Relaxed structures from a DFT study of Cu at the coincidence interface of Mo(110) with O-terminated α-quartz SiO2(0001)

They can include metastable forms and reference structures, such as a clean host or a free molecule. Learned potentials proposed many of the starting structures, and made any amorphous part.

A slab (CuMo101O72Si30, net moment 3.5 μB), relaxed in r2SCAN with the first 35 atoms held:
204
Lattice="-5.4572 7.7176 0 -11.8239 -5.1451 0 0 0 35.64" pbc="T T F"
Si -12.531 -2.792 15.338
Si -7.523 -2.19 15.453
Si -14.877 1.474 15.468
Si -10.098 1.715 15.466
Si -5.642 1.717 15.479
Si -8.305 5.784 15.452
O -11.284 -2.181 16.149
O -13.486 1.748 16.289
O -7.02 1.66 16.337
O -9.639 5.588 16.342
O -8.462 -3.113 16.423
O -1.855 1.932 16.425
O -6.837 -1.115 16.478
O -10.925 0.724 16.47
O -9.459 2.805 16.505
O -16.039 1.476 16.639
O -4.506 1.902 16.625
O -7.241 6.363 16.605
Mo -7.851 2.904 17.947
Mo -13.236 3.101 17.922
Mo -7.103 0.399 17.982
Mo -1.542 0.508 18.017
Mo -12.432 0.595 17.952
Mo -11.426 -2.147 18.101
Mo -5.852 -2.061 18.081
Mo -5.995 5.548 18.121
Mo -8.857 -2.112 18.238
Mo -9.684 0.322 18.194
Mo -16.141 3.01 18.227
Mo -5.123 3.145 18.238
Mo -2.332 3.076 18.17
Mo -10.656 3.222 18.189
Mo -8.697 5.745 18.187
Mo -15.092 0.411 18.263
Mo -4.177 0.569 18.258
O -3.884 0.284 6.49
O -6.861 4.26 6.544
O -13.826 -0.551 6.609
O -9.391 -0.783 6.689
O -11.233 -4.003 6.814
O -12.019 2.919 6.925
O -3.335 3.764 7.005
O -8.005 1.274 7.315
O -9.922 -3.286 7.416
O -9.958 5.659 7.541
O -5.911 -2.204 7.77
Si -3.974 -0.5 7.882
Si -8.972 0.087 7.99
O -8.26 2.531 7.992
Si -6.903 3.516 7.965
Si -13.983 -1.159 8.094
Si -11.824 3.932 8.133
Si -10.669 -4.452 8.261
O -5.565 2.691 8.345
O -15.461 1.845 8.549
O -13.083 -2.358 8.65
O -2.563 -0.825 8.641
O -10.206 0.739 8.814
O -4.87 0.251 9.014
O -13.184 4.334 8.969
O -8.113 -0.75 9.073
O -10.795 3.3 9.224
O -7.203 4.45 9.263
O -14.233 -0.262 9.405
O -11.474 -4.1 9.623
Si -5.306 1.69 9.577
Si -7.911 5.78 9.809
Si -7.826 -2.08 9.921
Si -15.125 0.991 9.876
Si -10.449 1.889 9.911
Si -12.439 -2.867 10.034
O -9.356 5.406 10.409
O -6.639 1.544 10.456
O -4.19 2.333 10.562
O -4.632 5.591 10.605
O -6.486 -1.938 10.799
O -11.575 -1.733 10.807
O -11.696 1.451 10.847
O -14.293 1.87 10.945
O -9.183 2.037 10.904
O -9.025 -2.302 10.971
O -1.721 1.794 11.103
O -7.073 6.388 11.055
Si -5.056 -2.097 11.48
Si -7.753 1.778 11.565
Si -3.104 2.328 11.738
Si -5.654 6.102 11.741
Si -10.323 -1.904 11.811
Si -12.938 1.744 11.807
O -4.793 -0.742 12.315
O -16.899 2.284 12.415
O -2.979 3.819 12.371
O -7.729 0.447 12.497
O -7.443 3.04 12.532
O -10.475 4.388 12.546
O -12.764 3.136 12.632
O -10.127 -0.535 12.662
O -10.543 -3.06 12.905
O -13.061 0.55 12.896
O -3.478 1.388 12.995
O -5.821 5.045 12.953
Si -13.954 -0.615 13.542
Si -8.8 -0.183 13.512
Si -4.159 0.045 13.539
Si -11.521 3.65 13.52
Si -10.945 -4.451 13.56
Si -6.674 3.887 13.647
O -8.306 -1.534 14.227
O -13.037 -1.719 14.264
O -3.034 -0.809 14.324
O -10.913 2.356 14.258
O -15.162 2.643 14.402
O -5.639 2.991 14.503
O -12.146 -4.182 14.613
O -5.335 0.403 14.608
O -14.885 0.048 14.709
O -8.981 0.843 14.734
O -7.734 4.464 14.744
O -11.862 4.626 14.753
Mo -11.514 1.796 20.226
Mo -8.725 1.765 20.245
Mo -12.398 -3.367 20.339
Mo -9.655 -3.39 20.313
Mo -13.249 -0.811 20.318
Mo -10.595 -0.781 20.33
Mo -7.818 -0.83 20.333
Mo -5.132 -0.786 20.291
Mo -14.177 1.76 20.282
Mo -6.05 1.795 20.289
Mo -3.266 1.769 20.311
Mo -9.642 4.335 20.303
Mo -12.406 4.379 20.337
Mo -6.948 4.355 20.297
Mo -4.183 4.353 20.349
Mo -5.145 6.933 20.295
Mo -2.356 -0.797 20.37
Mo -8.757 -2.072 22.546
Mo -6.011 -2.096 22.538
Mo -15.112 0.492 22.542
Mo -12.378 0.495 22.546
Mo -9.671 0.499 22.516
Mo -6.934 0.484 22.539
Mo -5.113 3.049 22.55
Mo -13.285 3.058 22.536
Mo -10.553 3.054 22.524
Mo -7.842 3.056 22.535
Mo -8.757 5.636 22.542
Mo -11.469 -2.1 22.567
Mo -4.209 0.489 22.555
Mo -1.474 0.486 22.554
Mo -16.015 3.052 22.553
Mo -2.377 3.069 22.561
Mo -6.014 5.618 22.564
Mo -12.382 -3.37 24.774
Mo -9.648 -3.379 24.781
Mo -13.298 -0.799 24.768
Mo -10.558 -0.793 24.776
Mo -7.84 -0.796 24.762
Mo -5.107 -0.799 24.775
Mo -2.384 -0.801 24.782
Mo -14.207 1.774 24.784
Mo -11.474 1.77 24.765
Mo -8.749 1.775 24.767
Mo -6.022 1.779 24.768
Mo -3.292 1.773 24.781
Mo -12.385 4.343 24.758
Mo -9.656 4.344 24.771
Mo -4.192 4.342 24.793
Mo -6.932 4.351 24.766
Mo -5.103 6.92 24.776
Mo -11.469 -2.064 26.983
Mo -8.74 -2.098 27.019
Mo -6.018 -2.08 27.009
Mo -15.112 0.486 27.001
Mo -12.392 0.492 27.015
Mo -9.664 0.482 27.023
Mo -6.93 0.485 27.014
Mo -4.207 0.5 27.021
Mo -1.477 0.467 26.987
Mo -2.351 3.041 27.049
Mo -16.049 3.08 27.046
Mo -13.288 3.054 27.01
Mo -10.569 3.067 27.015
Mo -7.836 3.053 27.017
Mo -5.115 3.068 27.007
Mo -8.74 5.637 27.028
Mo -6.011 5.63 27.019
Cu -12.385 -3.37 29.104
Mo -9.592 -3.375 29.122
Mo -10.602 -0.839 29.109
Mo -7.828 -0.789 29.13
Mo -5.122 -0.81 29.133
Mo -2.345 -0.752 29.109
Mo -13.338 -0.736 29.128
Mo -8.757 1.749 29.135
Mo -14.191 1.78 29.147
Mo -11.476 1.791 29.136
Mo -6.029 1.775 29.148
Mo -3.355 1.786 29.127
Mo -12.374 4.345 29.15
Mo -6.925 4.329 29.14
Mo -4.209 4.343 29.149
Mo -9.648 4.373 29.133
Mo -5.064 6.859 29.128

A slab (CuMo101O72Si30, net moment 0.6 μB), relaxed in r2SCAN with the first 35 atoms held:
204
Lattice="-5.4572 7.7176 0 -11.8239 -5.1451 0 0 0 35.64" pbc="T T F"
Si -12.531 -2.792 15.338
Si -7.523 -2.19 15.453
Si -14.877 1.474 15.468
Si -10.098 1.715 15.466
Si -5.642 1.717 15.479
Si -8.305 5.784 15.452
O -11.284 -2.181 16.149
O -13.486 1.748 16.289
O -7.02 1.66 16.337
O -9.639 5.588 16.342
O -8.462 -3.113 16.423
O -1.855 1.932 16.425
O -6.837 -1.115 16.478
O -10.925 0.724 16.47
O -9.459 2.805 16.505
O -16.039 1.476 16.639
O -4.506 1.902 16.625
O -7.241 6.363 16.605
Mo -7.851 2.904 17.947
Mo -13.236 3.101 17.922
Mo -7.103 0.399 17.982
Mo -1.542 0.508 18.017
Mo -12.432 0.595 17.952
Mo -11.426 -2.147 18.101
Mo -5.852 -2.061 18.081
Mo -5.995 5.548 18.121
Mo -8.857 -2.112 18.238
Mo -9.684 0.322 18.194
Mo -16.141 3.01 18.227
Mo -5.123 3.145 18.238
Mo -2.332 3.076 18.17
Mo -10.656 3.222 18.189
Mo -8.697 5.745 18.187
Mo -15.092 0.411 18.263
Mo -4.177 0.569 18.258
O -9.414 1.12 5.783
Cu -9.424 2.936 6.262
O -7.72 3.604 6.521
O -13.743 -0.417 6.615
O -9.134 0.077 6.594
O -11.188 3.349 6.61
O -11.254 -4.103 6.768
O -3.529 0.864 6.756
O -4.856 -1.429 7.102
O -12.379 0.151 7.285
O -10.049 -3.271 7.462
Si -3.906 -0.25 7.826
Si -7.227 3.167 7.97
Si -11.354 3.992 8.042
Si -13.363 -0.817 8.131
Si -10.736 -4.514 8.242
Si -8.823 0.401 8.233
O -10.38 5.342 8.219
O -8.125 1.824 8.306
O -5.689 2.704 8.271
O -15.436 1.83 8.538
O -12.971 -2.294 8.592
O -2.632 -0.968 8.553
O -12.848 4.391 8.603
O -7.914 -0.786 8.786
O -4.752 0.382 9.082
O -10.196 0.509 9.083
O -7.472 4.253 9.152
O -10.714 3.113 9.261
O -14.152 -0.239 9.409
O -11.605 -4.231 9.578
Si -5.299 1.806 9.559
Si -7.704 -2.138 9.655
Si -7.985 5.659 9.727
Si -15.077 0.99 9.87
Si -12.47 -2.925 9.988
Si -10.446 1.775 10.084
O -6.58 1.564 10.514
O -4.243 2.555 10.531
O -9.03 -2.398 10.554
O -9.319 5.371 10.562
O -4.542 5.548 10.625
O -6.505 -1.996 10.724
O -11.559 -1.855 10.794
O -14.283 1.925 10.929
O -6.999 6.258 10.874
O -11.708 1.434 11.009
O -1.815 1.798 11.006
O -9.162 1.943 11.042
Si -5.109 -2.136 11.498
Si -10.185 -2.02 11.618
Si -7.685 1.772 11.632
Si -3.162 2.36 11.692
Si -5.641 6.071 11.68
Si -13 1.771 11.884
O -4.93 -0.806 12.383
O -9.937 -0.644 12.448
O -16.966 2.296 12.351
O -2.993 3.796 12.422
O -10.547 4.325 12.532
O -7.602 0.456 12.578
O -7.428 3.067 12.557
O -10.316 -3.171 12.74
O -12.85 3.16 12.709
O -3.555 1.337 12.881
O -5.812 5.068 12.944
O -13.152 0.579 12.959
Si -10.911 -4.46 13.471
Si -8.756 -0.217 13.466
Si -4.199 0.018 13.522
Si -13.993 -0.626 13.592
Si -11.565 3.639 13.556
Si -6.644 3.91 13.66
O -8.313 -1.557 14.227
O -13.028 -1.693 14.29
O -3.05 -0.818 14.306
O -10.966 2.345 14.29
O -15.181 2.588 14.358
O -12.1 -4.11 14.517
O -5.617 2.998 14.509
O -5.329 0.402 14.628
O -9.048 0.811 14.671
O -14.917 0.012 14.774
O -7.708 4.47 14.762
O -11.839 4.64 14.782
Mo -11.515 1.796 20.225
Mo -8.725 1.765 20.245
Mo -12.398 -3.367 20.34
Mo -9.655 -3.39 20.313
Mo -13.25 -0.812 20.318
Mo -10.596 -0.781 20.33
Mo -7.818 -0.83 20.332
Mo -5.132 -0.786 20.291
Mo -14.177 1.759 20.282
Mo -6.05 1.795 20.289
Mo -3.265 1.77 20.311
Mo -9.641 4.336 20.303
Mo -12.406 4.378 20.337
Mo -6.946 4.356 20.296
Mo -4.183 4.353 20.349
Mo -5.144 6.934 20.295
Mo -2.355 -0.797 20.371
Mo -8.76 -2.07 22.546
Mo -6.011 -2.094 22.535
Mo -15.112 0.493 22.544
Mo -12.376 0.493 22.548
Mo -9.671 0.498 22.514
Mo -6.934 0.483 22.536
Mo -5.111 3.047 22.549
Mo -13.287 3.06 22.535
Mo -10.553 3.055 22.523
Mo -7.842 3.055 22.535
Mo -8.756 5.637 22.541
Mo -11.47 -2.101 22.568
Mo -4.206 0.488 22.555
Mo -1.474 0.487 22.556
Mo -16.018 3.053 22.554
Mo -2.374 3.068 22.562
Mo -6.016 5.62 22.565
Mo -12.382 -3.369 24.795
Mo -9.651 -3.38 24.784
Mo -13.297 -0.801 24.773
Mo -10.563 -0.802 24.788
Mo -7.84 -0.796 24.756
Mo -5.105 -0.798 24.769
Mo -2.378 -0.791 24.793
Mo -14.205 1.772 24.778
Mo -11.473 1.769 24.76
Mo -8.748 1.774 24.757
Mo -6.02 1.779 24.761
Mo -3.289 1.774 24.785
Mo -12.387 4.343 24.75
Mo -9.657 4.345 24.762
Mo -4.194 4.344 24.788
Mo -6.932 4.353 24.761
Mo -5.104 6.923 24.781
Mo -11.485 -2.086 27.034
Mo -8.74 -2.1 27.014
Mo -6.022 -2.081 26.999
Mo -15.112 0.486 26.991
Mo -12.391 0.491 27.007
Mo -9.667 0.477 27.019
Mo -6.926 0.487 27.004
Mo -4.207 0.503 27.016
Mo -1.46 0.49 27.039
Mo -7.835 3.049 27.009
Mo -2.358 3.046 27.044
Mo -16.041 3.074 27.04
Mo -13.287 3.05 27
Mo -10.57 3.073 27.007
Mo -5.115 3.072 26.998
Mo -8.736 5.642 27.024
Mo -6.011 5.631 27.011
Mo -9.582 -3.34 29.094
Mo -10.545 -0.769 29.086
Mo -7.797 -0.765 29.13
Mo -5.153 -0.833 29.133
Mo -2.402 -0.822 29.086
Mo -13.318 -0.7 29.107
Mo -3.362 1.75 29.099
Mo -14.166 1.759 29.134
Mo -11.471 1.818 29.134
Mo -8.749 1.771 29.134
Mo -6.004 1.771 29.139
Mo -12.398 4.349 29.139
Mo -6.93 4.301 29.138
Mo -9.655 4.351 29.133
Mo -4.233 4.364 29.136
Mo -5.083 6.822 29.106

A slab (Mo101O72Si30, net moment 2.4 μB), relaxed in r2SCAN with the first 35 atoms held:
203
Lattice="-5.4572 7.7176 0 -11.8239 -5.1451 0 0 0 35.64" pbc="T T F"
Si -12.531 -2.792 15.338
Si -7.523 -2.19 15.453
Si -14.877 1.474 15.468
Si -10.098 1.715 15.466
Si -5.642 1.717 15.479
Si -8.305 5.784 15.452
O -11.284 -2.181 16.149
O -13.486 1.748 16.289
O -7.02 1.66 16.337
O -9.639 5.588 16.342
O -8.462 -3.113 16.423
O -1.855 1.932 16.425
O -6.837 -1.115 16.478
O -10.925 0.724 16.47
O -9.459 2.805 16.505
O -16.039 1.476 16.639
O -4.506 1.902 16.625
O -7.241 6.363 16.605
Mo -7.851 2.904 17.947
Mo -13.236 3.101 17.922
Mo -7.103 0.399 17.982
Mo -1.542 0.508 18.017
Mo -12.432 0.595 17.952
Mo -11.426 -2.147 18.101
Mo -5.852 -2.061 18.081
Mo -5.995 5.548 18.121
Mo -8.857 -2.112 18.238
Mo -9.684 0.322 18.194
Mo -16.141 3.01 18.227
Mo -5.123 3.145 18.238
Mo -2.332 3.076 18.17
Mo -10.656 3.222 18.189
Mo -8.697 5.745 18.187
Mo -15.092 0.411 18.263
Mo -4.177 0.569 18.258
O -9.829 0.559 5.939
O -9.044 -0.253 6.626
O -11.841 3.428 6.563
O -7.114 4.071 6.602
O -13.781 -0.24 6.659
O -11.158 -4.018 6.792
O -3.724 0.94 6.898
O -5.073 -1.327 7.226
O -12.484 0.383 7.408
O -10.003 -3.179 7.56
O -10.273 5.09 7.797
Si -4.004 -0.223 7.933
O -8.04 1.893 7.887
Si -7.088 3.224 7.968
Si -11.534 4.026 8.023
Si -8.706 0.464 8.128
Si -13.421 -0.706 8.159
Si -10.721 -4.434 8.288
O -5.611 2.718 8.441
O -2.719 -1.034 8.525
O -12.923 -2.169 8.562
O -15.401 1.932 8.627
O -7.394 -3.139 8.792
O -7.767 -0.588 8.896
O -10.075 0.571 8.986
O -10.807 3.069 9.102
O -7.567 4.189 9.191
O -4.725 0.382 9.289
O -14.292 -0.258 9.439
O -11.674 -4.171 9.573
Si -5.368 1.784 9.727
Si -8.091 5.609 9.717
Si -7.717 -1.926 9.797
Si -15.151 1.01 9.928
Si -12.539 -2.859 9.967
Si -10.503 1.776 9.975
O -9.521 5.359 10.407
O -6.792 1.557 10.453
O -9.104 -2.174 10.593
O -4.684 5.606 10.582
O -11.803 1.349 10.824
O -11.669 -1.841 10.881
O -6.581 -1.833 10.936
O -1.971 1.854 10.873
O -4.482 2.522 10.862
O -7.168 6.195 10.929
O -9.313 2.05 11.037
O -14.354 1.855 11.061
Si -5.107 -1.99 11.538
Si -7.837 1.809 11.62
Si -10.277 -1.975 11.68
Si -5.761 6.077 11.681
Si -3.18 2.421 11.777
Si -12.961 1.745 11.862
O -4.728 -0.606 12.269
O -2.919 3.899 12.384
O -5.272 7.454 12.351
O -7.754 0.479 12.543
O -10.085 -0.645 12.598
O -7.503 3.075 12.558
O -12.693 3.168 12.595
O -10.319 -3.218 12.706
O -10.487 4.55 12.658
O -5.852 5.055 12.937
O -13.034 0.618 13.018
O -3.367 1.452 13.066
Si -10.942 -4.486 13.455
Si -8.816 -0.23 13.508
Si -4.099 0.105 13.546
Si -11.494 3.679 13.548
Si -13.924 -0.586 13.597
Si -6.683 3.896 13.655
O -8.253 -1.576 14.179
O -10.834 2.37 14.212
O -13 -1.702 14.27
O -3.014 -0.816 14.311
O -15.196 2.547 14.314
O -12.091 -4.117 14.536
O -5.644 2.982 14.486
O -5.299 0.413 14.606
O -14.874 0.01 14.778
O -9.036 0.746 14.764
O -7.724 4.458 14.773
O -11.878 4.551 14.839
Mo -11.515 1.796 20.225
Mo -8.726 1.765 20.244
Mo -12.398 -3.367 20.34
Mo -9.655 -3.39 20.313
Mo -13.25 -0.812 20.317
Mo -10.595 -0.781 20.33
Mo -7.818 -0.83 20.333
Mo -5.132 -0.786 20.29
Mo -14.177 1.759 20.282
Mo -6.05 1.795 20.289
Mo -3.265 1.77 20.311
Mo -9.641 4.336 20.302
Mo -12.406 4.379 20.337
Mo -6.946 4.356 20.295
Mo -4.183 4.353 20.349
Mo -5.144 6.934 20.295
Mo -2.355 -0.797 20.37
Mo -8.76 -2.07 22.546
Mo -6.011 -2.094 22.534
Mo -15.112 0.493 22.544
Mo -12.376 0.493 22.548
Mo -9.671 0.498 22.514
Mo -6.934 0.483 22.536
Mo -5.111 3.047 22.549
Mo -13.287 3.06 22.535
Mo -10.553 3.055 22.523
Mo -7.842 3.055 22.535
Mo -8.756 5.637 22.541
Mo -11.47 -2.101 22.568
Mo -4.206 0.488 22.555
Mo -1.474 0.487 22.555
Mo -16.018 3.053 22.554
Mo -2.374 3.068 22.562
Mo -6.017 5.62 22.565
Mo -12.382 -3.369 24.795
Mo -9.651 -3.38 24.784
Mo -13.297 -0.801 24.773
Mo -10.564 -0.802 24.788
Mo -7.84 -0.796 24.756
Mo -5.106 -0.798 24.769
Mo -2.378 -0.791 24.793
Mo -14.205 1.772 24.778
Mo -11.474 1.769 24.76
Mo -8.748 1.774 24.757
Mo -6.02 1.779 24.761
Mo -3.289 1.774 24.785
Mo -12.387 4.343 24.75
Mo -9.657 4.345 24.762
Mo -4.194 4.344 24.787
Mo -6.932 4.353 24.761
Mo -5.104 6.924 24.781
Mo -11.485 -2.086 27.034
Mo -8.74 -2.1 27.013
Mo -6.022 -2.081 26.999
Mo -15.112 0.486 26.991
Mo -12.391 0.491 27.006
Mo -9.667 0.477 27.019
Mo -6.926 0.487 27.004
Mo -4.207 0.503 27.015
Mo -1.46 0.49 27.039
Mo -7.835 3.049 27.009
Mo -2.358 3.046 27.043
Mo -16.042 3.075 27.04
Mo -13.287 3.05 27
Mo -10.57 3.073 27.006
Mo -5.115 3.072 26.998
Mo -8.736 5.642 27.024
Mo -6.011 5.631 27.011
Mo -9.583 -3.339 29.094
Mo -10.545 -0.769 29.086
Mo -7.797 -0.765 29.13
Mo -5.153 -0.833 29.132
Mo -2.403 -0.822 29.086
Mo -13.318 -0.7 29.107
Mo -14.166 1.759 29.134
Mo -11.471 1.818 29.134
Mo -8.749 1.771 29.134
Mo -6.004 1.772 29.138
Mo -3.363 1.75 29.098
Mo -12.399 4.349 29.139
Mo -6.93 4.301 29.138
Mo -9.655 4.351 29.132
Mo -4.233 4.365 29.136
Mo -5.084 6.822 29.106

A slab (CuMo101O72Si30, net moment 2.6 μB), relaxed in r2SCAN with the first 35 atoms held:
204
Lattice="-5.4572 7.7176 0 -11.8239 -5.1451 0 0 0 35.64" pbc="T T F"
Si -12.531 -2.792 15.338
Si -7.523 -2.19 15.453
Si -14.877 1.474 15.468
Si -10.098 1.715 15.466
Si -5.642 1.717 15.479
Si -8.305 5.784 15.452
O -11.284 -2.181 16.149
O -13.486 1.748 16.289
O -7.02 1.66 16.337
O -9.639 5.588 16.342
O -8.462 -3.113 16.423
O -1.855 1.932 16.425
O -6.837 -1.115 16.478
O -10.925 0.724 16.47
O -9.459 2.805 16.505
O -16.039 1.476 16.639
O -4.506 1.902 16.625
O -7.241 6.363 16.605
Mo -7.851 2.904 17.947
Mo -13.236 3.101 17.922
Mo -7.103 0.399 17.982
Mo -1.542 0.508 18.017
Mo -12.432 0.595 17.952
Mo -11.426 -2.147 18.101
Mo -5.852 -2.061 18.081
Mo -5.995 5.548 18.121
Mo -8.857 -2.112 18.238
Mo -9.684 0.322 18.194
Mo -16.141 3.01 18.227
Mo -5.123 3.145 18.238
Mo -2.332 3.076 18.17
Mo -10.656 3.222 18.189
Mo -8.697 5.745 18.187
Mo -15.092 0.411 18.263
Mo -4.177 0.569 18.258
O -9.39 1.12 5.777
Cu -9.428 2.918 6.237
O -7.734 3.597 6.521
O -13.744 -0.419 6.612
O -9.135 0.076 6.597
O -11.177 3.348 6.612
O -3.528 0.864 6.75
O -11.256 -4.104 6.765
O -4.85 -1.433 7.101
O -12.38 0.153 7.281
O -10.052 -3.272 7.459
Si -3.903 -0.246 7.821
Si -7.237 3.164 7.972
Si -11.345 3.991 8.045
Si -13.362 -0.816 8.128
Si -10.739 -4.515 8.239
Si -8.825 0.397 8.236
O -10.372 5.34 8.219
O -8.129 1.82 8.311
O -5.697 2.707 8.267
O -15.44 1.828 8.535
O -12.97 -2.293 8.591
O -2.632 -0.962 8.554
O -12.842 4.389 8.599
O -7.917 -0.791 8.785
O -4.757 0.382 9.075
O -10.199 0.505 9.087
O -7.483 4.253 9.15
O -10.709 3.111 9.263
O -14.15 -0.236 9.406
O -11.607 -4.231 9.575
Si -5.3 1.808 9.553
Si -7.704 -2.143 9.653
Si -7.987 5.662 9.726
Si -15.076 0.991 9.868
Si -12.47 -2.924 9.986
Si -10.444 1.773 10.088
O -6.575 1.566 10.516
O -4.237 2.557 10.518
O -9.029 -2.407 10.551
O -9.318 5.379 10.567
O -4.537 5.547 10.627
O -6.505 -2.001 10.722
O -11.556 -1.856 10.791
O -14.281 1.929 10.921
O -6.994 6.256 10.87
O -11.706 1.437 11.014
O -1.813 1.8 11.007
O -9.158 1.938 11.043
Si -5.112 -2.143 11.5
Si -10.183 -2.023 11.616
Si -7.681 1.772 11.633
Si -3.165 2.357 11.687
Si -5.638 6.071 11.68
Si -13.002 1.771 11.883
O -4.944 -0.821 12.397
O -9.931 -0.645 12.443
O -16.965 2.296 12.35
O -3 3.788 12.427
O -10.55 4.311 12.524
O -7.598 0.456 12.58
O -7.427 3.068 12.557
O -10.316 -3.171 12.741
O -12.857 3.157 12.713
O -3.565 1.326 12.867
O -5.811 5.069 12.944
O -13.16 0.575 12.952
Si -10.911 -4.46 13.471
Si -8.754 -0.217 13.465
Si -4.204 0.013 13.522
Si -13.997 -0.629 13.591
Si -11.568 3.636 13.556
Si -6.644 3.911 13.66
O -8.314 -1.557 14.228
O -13.028 -1.693 14.29
O -3.05 -0.818 14.305
O -10.971 2.343 14.292
O -15.181 2.588 14.358
O -12.1 -4.11 14.516
O -5.617 2.997 14.509
O -5.329 0.401 14.631
O -9.049 0.813 14.668
O -14.918 0.012 14.774
O -7.707 4.47 14.762
O -11.839 4.643 14.778
Mo -11.514 1.796 20.225
Mo -8.725 1.765 20.245
Mo -12.398 -3.367 20.34
Mo -9.655 -3.39 20.313
Mo -13.25 -0.812 20.318
Mo -10.596 -0.781 20.33
Mo -7.818 -0.83 20.332
Mo -5.132 -0.786 20.291
Mo -14.177 1.759 20.282
Mo -6.05 1.795 20.289
Mo -3.265 1.77 20.311
Mo -9.641 4.336 20.303
Mo -12.406 4.378 20.337
Mo -6.946 4.356 20.296
Mo -4.183 4.353 20.349
Mo -5.144 6.934 20.295
Mo -2.355 -0.797 20.371
Mo -8.76 -2.07 22.546
Mo -6.011 -2.094 22.535
Mo -15.112 0.493 22.544
Mo -12.376 0.493 22.548
Mo -9.671 0.498 22.514
Mo -6.934 0.483 22.536
Mo -5.111 3.047 22.549
Mo -13.287 3.06 22.535
Mo -10.553 3.055 22.523
Mo -7.842 3.055 22.535
Mo -8.756 5.637 22.541
Mo -11.47 -2.101 22.568
Mo -4.206 0.488 22.555
Mo -1.474 0.487 22.556
Mo -16.018 3.053 22.554
Mo -2.374 3.068 22.562
Mo -6.016 5.62 22.565
Mo -12.382 -3.369 24.795
Mo -9.651 -3.38 24.784
Mo -13.297 -0.801 24.773
Mo -10.563 -0.802 24.788
Mo -7.84 -0.796 24.756
Mo -5.105 -0.798 24.769
Mo -2.378 -0.791 24.793
Mo -14.205 1.772 24.778
Mo -11.473 1.769 24.76
Mo -8.748 1.774 24.757
Mo -6.02 1.779 24.761
Mo -3.289 1.774 24.785
Mo -12.387 4.343 24.75
Mo -9.657 4.345 24.762
Mo -4.194 4.344 24.788
Mo -6.932 4.353 24.761
Mo -5.104 6.923 24.781
Mo -11.485 -2.086 27.034
Mo -8.74 -2.1 27.014
Mo -6.022 -2.081 26.999
Mo -15.112 0.486 26.991
Mo -12.391 0.491 27.007
Mo -9.667 0.477 27.019
Mo -6.926 0.487 27.004
Mo -4.207 0.503 27.016
Mo -1.46 0.49 27.039
Mo -7.835 3.049 27.009
Mo -2.358 3.046 27.044
Mo -16.041 3.074 27.04
Mo -13.287 3.05 27
Mo -10.57 3.073 27.007
Mo -5.115 3.072 26.998
Mo -8.736 5.642 27.024
Mo -6.011 5.631 27.011
Mo -9.582 -3.339 29.094
Mo -10.545 -0.769 29.086
Mo -7.797 -0.765 29.13
Mo -5.153 -0.833 29.133
Mo -2.402 -0.822 29.086
Mo -13.318 -0.7 29.107
Mo -3.362 1.75 29.099
Mo -14.166 1.759 29.134
Mo -11.471 1.818 29.134
Mo -8.749 1.771 29.134
Mo -6.004 1.771 29.139
Mo -12.399 4.349 29.139
Mo -6.93 4.302 29.138
Mo -9.655 4.351 29.133
Mo -4.233 4.364 29.136
Mo -5.083 6.822 29.106
